Relaxed crystal structures

Ba2La2MgTi3O12 (R-3m), relaxed in r2SCANh:
{"group": "R-3m", "cell": {"a": 5.616, "c": 27.109}, "sites": [["Ba", "6c", 0, 0, 0.1244], ["La", "6c", 0, 0, 0.3738], ["Mg", "3a", 0, 0, 0], ["Ti", "3b", 0, 0, 0.5], ["Ti", "6c", 0, 0, 0.2525], ["O", "18h", 0.1579, 0.8421, 0.7069], ["O", "18h", 0.1617, 0.8383, 0.4565]]}

Ba3MgTi2O8 (P-3m1), relaxed in r2SCANh:
{"group": "P-3m1", "cell": {"a": 5.792, "c": 7.424}, "sites": [["Ba", "1a", 0, 0, 0], ["Ba", "2d", "1/3", "2/3", 0.3475], ["Mg", "1b", 0, 0, 0.5], ["Ti", "2d", "1/3", "2/3", 0.7763], ["O", "2d", "1/3", "2/3", 0.0143], ["O", "6i", 0.1668, 0.8332, 0.6779]]}

Mg4TiSiO8 (Pmn21), relaxed in r2SCANh:
{"group": "Pmn2_1", "cell": {"a": 5.995, "b": 10.208, "c": 4.88}, "sites": [["Mg", "4b", 0.2522, 0.7472, 0], ["Mg", "2a", 0, 0.0256, 0.9876], ["Mg", "2a", 0, 0.5252, 0.5078], ["Ti", "2a", 0, 0.8467, 0.4342], ["Si", "2a", 0, 0.3443, 0.0705], ["O", "2a", 0, 0.8386, 0.8026], ["O", "2a", 0, 0.6875, 0.2669], ["O", "4b", 0.2351, 0.9169, 0.256], ["O", "2a", 0, 0.3429, 0.737], ["O", "2a", 0, 0.1974, 0.2142], ["O", "4b", 0.2166, 0.4121, 0.2181]]}

Ba3MgTiSiO8 (Cm), relaxed in r2SCANh:
{"group": "Cm", "cell": {"a": 9.886, "b": 5.719, "c": 7.329, "beta": 90.22}, "sites": [["Ba", "2a", 0.012, 0, 0.005], ["Ba", "2a", 0.3302, 0, 0.3401], ["Ba", "2a", 0.664, 0, 0.6671], ["Mg", "2a", -0.0033, 0, 0.4969], ["Ti", "2a", 0.3288, 0, 0.7732], ["Si", "2a", 0.6576, 0, 0.2346], ["O", "2a", 0.2959, 0, 0.009], ["O", "2a", 0.1655, 0, 0.6632], ["O", "4b", 0.4154, 0.2542, 0.681], ["O", "2a", 0.6371, 0, 0.0166], ["O", "2a", 0.8158, 0, 0.3093], ["O", "4b", 0.0836, 0.2674, 0.3255]]}

Mg16Ti3Si5O32 (Pm), relaxed in r2SCANh:
{"group": "Pm", "cell": {"a": 10.196, "b": 5.983, "c": 9.707, "beta": 90.16}, "sites": [["Mg", "2c", 0, 0.249, 0], ["Mg", "2c", -0.0002, 0.2501, 0.4999], ["Mg", "2c", 0.5006, 0.2477, 0.2468], ["Mg", "2c", 0.502, 0.2498, 0.7552], ["Mg", "1a", 0.2745, 0, 0.5016], ["Mg", "1a", 0.2789, 0, 0.9909], ["Mg", "1b", 0.2256, 0.5, 0.2357], ["Mg", "1b", 0.2263, 0.5, 0.7555], ["Mg", "1b", 0.7228, 0.5, 0.0124], ["Mg", "1b", 0.7255, 0.5, 0.4954], ["Mg", "1a", 0.7758, 0, 0.2516], ["Mg", "1a", 0.7743, 0, 0.7573], ["Ti", "1a", 0.0994, 0, 0.2186], ["Ti", "1b", 0.4031, 0.5, 0.4667], ["Ti", "1b", 0.902, 0.5, 0.7821], ["Si", "1a", 0.0932, 0, 0.7155], ["Si", "1b", 0.4099, 0.5, 0.9651], ["Si", "1b", 0.9089, 0.5, 0.284], ["Si", "1a", 0.5937, 0, 0.0371], ["Si", "1a", 0.5938, 0, 0.5374], ["O", "1a", 0.0914, 0, 0.405], ["O", "1a", 0.9414, 0, 0.1318], ["O", "2c", 0.168, 0.2309, 0.1252], ["O", "1a", 0.0917, 0, 0.8821], ["O", "1a", 0.9451, 0, 0.6456], ["O", "2c", 0.1624, 0.2193, 0.6448], ["O", "1b", 0.4087, 0.5, 0.6524], ["O", "1b", 0.5605, 0.5, 0.3784], ["O", "2c", 0.3315, 0.2662, 0.3772], ["O", "1b", 0.412, 0.5, 0.1319], ["O", "1b", 0.5571, 0.5, 0.894], ["O", "2c", 0.3414, 0.2825, 0.8921], ["O", "1b", 0.9062, 0.5, 0.5956], ["O", "1b", 0.0594, 0.5, 0.8697], ["O", "2c", 0.8312, 0.2685, 0.8723], ["O", "1b", 0.9091, 0.5, 0.1172], ["O", "1b", 0.0569, 0.5, 0.354], ["O", "2c", 0.8401, 0.2814, 0.3553], ["O", "1a", 0.5903, 0, 0.8698], ["O", "1a", 0.447, 0, 0.1096], ["O", "2c", 0.6617, 0.2154, 0.1128], ["O", "1a", 0.591, 0, 0.3704], ["O", "1a", 0.4471, 0, 0.6108], ["O", "2c", 0.6625, 0.2181, 0.6107]]}

Mg4TiSiO8 (P21/m), relaxed in r2SCANh:
{"group": "P2_1/m", "cell": {"a": 10.234, "b": 6, "c": 4.877, "beta": 90.09}, "sites": [["Mg", "2a", 0, 0, 0], ["Mg", "2d", 0.5, 0, 0.5], ["Mg", "2e", 0.2802, 0.25, 0.9925], ["Mg", "2e", 0.7704, 0.25, 0.508], ["Ti", "2e", 0.0968, 0.25, 0.439], ["Si", "2e", 0.5917, 0.25, 0.0751], ["O", "2e", 0.0953, 0.25, 0.8091], ["O", "2e", 0.9377, 0.25, 0.2731], ["O", "4f", 0.1684, 0.0156, 0.2673], ["O", "2e", 0.587, 0.25, 0.7423], ["O", "2e", 0.4459, 0.25, 0.2245], ["O", "4f", 0.6596, 0.0335, 0.2247]]}

Ca2Mg2TiSiO8 (Pmn21), relaxed in r2SCANh:
{"group": "Pmn2_1", "cell": {"a": 6.334, "b": 11.19, "c": 4.96}, "sites": [["Mg", "4b", 0.2517, 0.7482, 0], ["Ca", "2a", 0, 0.0253, 0.9907], ["Ca", "2a", 0, 0.5222, 0.5203], ["Ti", "2a", 0, 0.8275, 0.4237], ["Si", "2a", 0, 0.3311, 0.0867], ["O", "2a", 0, 0.8272, 0.7876], ["O", "2a", 0, 0.6863, 0.2413], ["O", "4b", 0.2209, 0.8985, 0.2608], ["O", "2a", 0, 0.3281, 0.7588], ["O", "2a", 0, 0.2007, 0.2437], ["O", "4b", 0.2063, 0.3956, 0.2233]]}

Ca8Mg8Ti3Si5O32 (Pm), relaxed in r2SCANh:
{"group": "Pm", "cell": {"a": 11.167, "b": 12.683, "c": 4.919, "beta": 90.18}, "sites": [["Mg", "2c", 0.7482, 0.1263, 0], ["Mg", "2c", 0.7496, 0.3756, -0.0035], ["Mg", "2c", 0.251, 0.1241, 0.4973], ["Mg", "2c", 0.2529, 0.3765, 0.4976], ["Ca", "1a", 0.0249, 0, 0.9872], ["Ca", "1a", 0.5225, 0, 0.521], ["Ca", "1b", 0.024, 0.5, 0.986], ["Ca", "1b", 0.5269, 0.5, 0.5148], ["Ca", "2c", 0.9728, 0.2535, 0.4849], ["Ca", "2c", 0.478, 0.2498, 0.0198], ["Ti", "1a", 0.8281, 0, 0.4228], ["Ti", "2c", 0.172, 0.2501, 0.92], ["Si", "1a", 0.3309, 0, 0.0844], ["Si", "1b", 0.8288, 0.5, 0.4078], ["Si", "1b", 0.3323, 0.5, 0.0827], ["Si", "2c", 0.6694, 0.2508, 0.5867], ["O", "1a", 0.8266, 0, 0.7885], ["O", "1a", 0.6862, 0, 0.2406], ["O", "2c", 0.8988, 0.111, 0.2606], ["O", "1a", 0.3274, 0, 0.7544], ["O", "1a", 0.2001, 0, 0.2407], ["O", "2c", 0.3954, 0.1031, 0.2216], ["O", "1b", 0.8256, 0.5, 0.7374], ["O", "1b", 0.6978, 0.5, 0.2485], ["O", "2c", 0.894, 0.3975, 0.2688], ["O", "1b", 0.3294, 0.5, 0.7525], ["O", "1b", 0.2013, 0.5, 0.2383], ["O", "2c", 0.3973, 0.3972, 0.2205], ["O", "2c", 0.1721, 0.2508, 0.286], ["O", "2c", 0.3137, 0.25, 0.7387], ["O", "2c", 0.1001, 0.14, 0.7567], ["O", "2c", 0.1007, 0.361, 0.7586], ["O", "2c", 0.6727, 0.2508, 0.2569], ["O", "2c", 0.8002, 0.2507, 0.7456], ["O", "2c", 0.6048, 0.1475, 0.7221], ["O", "2c", 0.6041, 0.3533, 0.7251]]}
